Relaxed surfaces of Cs2Cu10Pt13Na10 (C2/m)

Miller indices refer to the conventional cell with roughly a = 8.8 Å, b = 5.3 Å, c = 28.4 Å, beta = 89.5°. A slab's termination, or an adsorbate's site, needn't be the most stable one. Unless it was free, the lattice is the bulk crystal's, which may come from another functional.

A (001) slab (2 Cs, 10 Cu, 10 Na and 13 Pt atoms), relaxed in r2SCAN:
35
Lattice="5.1385 0 0 2.3734 4.5575 0 0 0 41.7855" pbc="T T F"
Cs 2.413 1.464 8.166
Pt 4.975 1.444 10.482
Pt 3.579 3.745 10.482
Cu 6.159 3.737 10.478
Na 2.392 1.451 11.934
Cu 4.903 2.974 12.526
Na 7.442 4.515 13.052
Cu 3.675 2.229 14.591
Pt 6.247 2.23 14.585
Pt 4.863 4.511 14.585
Na 7.421 4.502 16.144
Cu 2.432 1.476 16.655
Na 4.965 3.012 17.213
Cu 1.202 0.729 18.749
Pt 3.754 0.74 18.737
Pt 2.39 2.987 18.737
Na 4.956 3.007 20.37
Pt 7.479 4.537 20.893
Na 2.489 1.51 21.416
Pt 5.055 1.53 23.049
Pt 3.692 3.777 23.049
Cu 6.243 3.788 23.037
Na 2.48 1.505 24.572
Cu 5.013 3.041 25.131
Na 0.024 0.015 25.642
Pt 2.582 0.006 27.2
Pt 1.198 2.287 27.2
Cu 3.771 2.288 27.194
Na 0.003 0.002 28.734
Cu 2.543 1.543 29.259
Na 5.053 3.066 29.851
Cu 1.286 0.78 31.307
Pt 3.866 0.772 31.304
Pt 2.47 3.073 31.304
Cs 5.032 3.053 33.62

A (001) slab with Cs2 beyond the crystal's formula (4 Cs, 10 Cu, 10 Na and 13 Pt atoms), relaxed in r2SCAN:
37
Lattice="5.1385 0 0 2.3734 4.5575 0 0 0 47.7017" pbc="T T F"
Cs 5.206 3.159 6.029
Cs 2.482 1.506 11.06
Pt 5.042 1.486 13.447
Pt 3.646 3.785 13.447
Cu 6.226 3.778 13.438
Na 2.458 1.491 14.882
Cu 4.968 3.014 15.488
Na 7.509 4.556 16.009
Pt 6.314 2.27 17.544
Pt 4.93 4.552 17.544
Cu 3.741 2.27 17.55
Na 7.487 4.542 19.101
Cu 2.498 1.516 19.613
Na 5.032 3.053 20.17
Cu 1.268 0.769 21.707
Pt 3.82 0.779 21.695
Pt 2.455 3.028 21.695
Na 5.022 3.047 23.328
Pt 0.033 0.02 23.851
Na 2.557 1.551 24.374
Pt 5.123 1.57 26.007
Pt 3.759 3.819 26.007
Cu 6.311 3.829 25.995
Na 2.547 1.545 27.532
Cu 5.08 3.082 28.088
Na 0.092 0.056 28.601
Pt 2.649 0.046 30.157
Pt 1.264 2.328 30.157
Cu 3.838 2.328 30.152
Na 0.07 0.042 31.693
Cu 2.611 1.584 32.214
Na 5.12 3.106 32.82
Cu 1.352 0.82 34.264
Pt 3.932 0.813 34.254
Pt 2.537 3.112 34.254
Cs 5.097 3.092 36.641
Cs 2.373 1.439 41.673

A (001) slab with Cs2 beyond the crystal's formula (6 Cs, 20 Cu, 20 Na and 26 Pt atoms), relaxed in r2SCAN:
72
Lattice="5.1385 0 0 0.3916 9.115 0 0 0 47.7017" pbc="T T F"
Cs 0.704 5.752 6.054
Cs 5.236 3.062 11.058
Cs 2.875 7.606 11.058
Pt 1.271 0.774 13.437
Cu 3.851 0.781 13.433
Pt 2.666 3.073 13.441
Cu 1.478 5.338 13.436
Pt 4.036 5.331 13.442
Pt 5.432 7.63 13.44
Na 5.222 3.066 14.881
Na 2.849 7.625 14.881
Cu 2.594 1.543 15.483
Cu 5.36 6.101 15.485
Na 5.135 0.003 16.006
Na 2.761 4.56 16.007
Pt 2.556 0.006 17.541
Cu 1.367 2.289 17.547
Pt 3.941 2.288 17.541
Pt 5.321 4.563 17.542
Pt 1.567 6.846 17.542
Cu 4.132 6.846 17.547
Na 5.114 0.015 19.099
Na 2.74 4.573 19.099
Cu 5.263 3.042 19.612
Cu 2.89 7.6 19.612
Na 2.657 1.506 20.168
Na 0.284 6.063 20.168
Pt 0.081 1.53 21.694
Pt 1.446 3.779 21.694
Cu 4.033 3.789 21.706
Pt 2.846 6.087 21.694
Cu 1.659 8.346 21.706
Pt 4.211 8.337 21.694
Na 2.649 1.511 23.328
Na 0.275 6.068 23.328
Pt 2.798 4.537 23.851
Pt 0.425 9.095 23.851
Na 0.183 3.006 24.374
Na 2.948 7.564 24.374
Pt 1.386 0.738 26.008
Cu 3.938 0.728 25.996
Pt 2.751 2.987 26.007
Cu 1.564 5.286 25.996
Pt 4.151 5.295 26.008
Pt 0.377 7.545 26.008
Na 0.175 3.011 27.534
Na 2.94 7.569 27.534
Cu 2.707 1.475 28.09
Cu 0.333 6.033 28.09
Na 2.857 4.502 28.603
Na 0.483 9.059 28.603
Cu 1.464 2.228 30.154
Pt 4.03 2.229 30.16
Pt 0.276 4.511 30.16
Pt 1.656 6.787 30.16
Cu 4.23 6.786 30.155
Pt 3.041 9.069 30.161
Na 2.836 4.514 31.694
Na 0.462 9.072 31.696
Cu 0.237 2.973 32.216
Cu 3.002 7.531 32.218
Na 2.748 1.45 32.821
Na 0.374 6.008 32.82
Pt 0.165 1.444 34.261
Pt 1.56 3.743 34.26
Cu 4.119 3.736 34.266
Pt 2.931 6.001 34.261
Cu 1.746 8.294 34.269
Pt 4.326 8.3 34.264
Cs 2.721 1.469 36.644
Cs 0.361 6.013 36.644
Cs 4.892 3.323 41.647

A (001) slab with Cu6Na12Pt9 beyond the crystal's formula (2 Cs, 16 Cu, 22 Na and 22 Pt atoms), relaxed in r2SCAN:
62
Lattice="5.1385 0 0 2.3734 4.5575 0 0 0 62.6469" pbc="T T F"
Na 4.975 3.018 8.168
Na 2.388 1.449 8.265
Na 7.437 4.512 9.526
Cu 3.679 2.232 10.842
Pt 6.237 2.238 10.819
Pt 4.866 4.498 10.819
Na 7.415 4.499 12.441
Cu 2.412 1.463 12.901
Na 4.947 3.001 13.469
Cu 1.184 0.719 15.005
Pt 3.735 0.727 14.991
Pt 2.37 2.977 14.991
Na 4.937 2.995 16.623
Pt 7.459 4.525 17.149
Na 2.472 1.5 17.669
Pt 5.04 1.519 19.303
Pt 3.675 3.768 19.303
Cu 6.227 3.778 19.291
Na 2.464 1.495 20.826
Cu 4.998 3.032 21.385
Na 0.009 0.005 21.896
Cu 3.756 2.279 23.448
Pt 6.322 2.278 23.455
Pt 4.94 4.555 23.455
Na 7.501 4.551 24.988
Cu 2.53 1.535 25.514
Na 5.042 3.059 26.104
Cu 1.275 0.774 27.562
Pt 3.856 0.766 27.56
Pt 2.461 3.066 27.56
Cs 5.025 3.049 29.847
Cs 2.487 1.509 32.8
Pt 5.051 1.492 35.087
Pt 3.656 3.791 35.087
Cu 6.237 3.784 35.085
Na 2.47 1.498 36.543
Cu 4.982 3.023 37.133
Na 0.011 0.007 37.659
Pt 2.572 0.003 39.192
Pt 1.19 2.279 39.192
Cu 3.756 2.279 39.199
Na 7.503 4.552 40.751
Cu 2.514 1.525 41.262
Na 5.048 3.062 41.82
Pt 3.837 0.789 43.343
Pt 2.472 3.038 43.343
Cu 1.285 0.78 43.356
Na 5.04 3.058 44.977
Pt 0.053 0.032 45.498
Na 2.575 1.563 46.023
Cu 6.328 3.839 47.641
Pt 5.142 1.581 47.656
Pt 3.777 3.83 47.656
Na 2.565 1.556 49.178
Cu 5.1 3.094 49.746
Na 0.096 0.059 50.206
Pt 2.646 0.059 51.828
Pt 1.275 2.319 51.828
Cu 3.833 2.326 51.805
Na 0.075 0.046 53.121
Na 5.124 3.109 54.382
Na 2.537 1.539 54.479
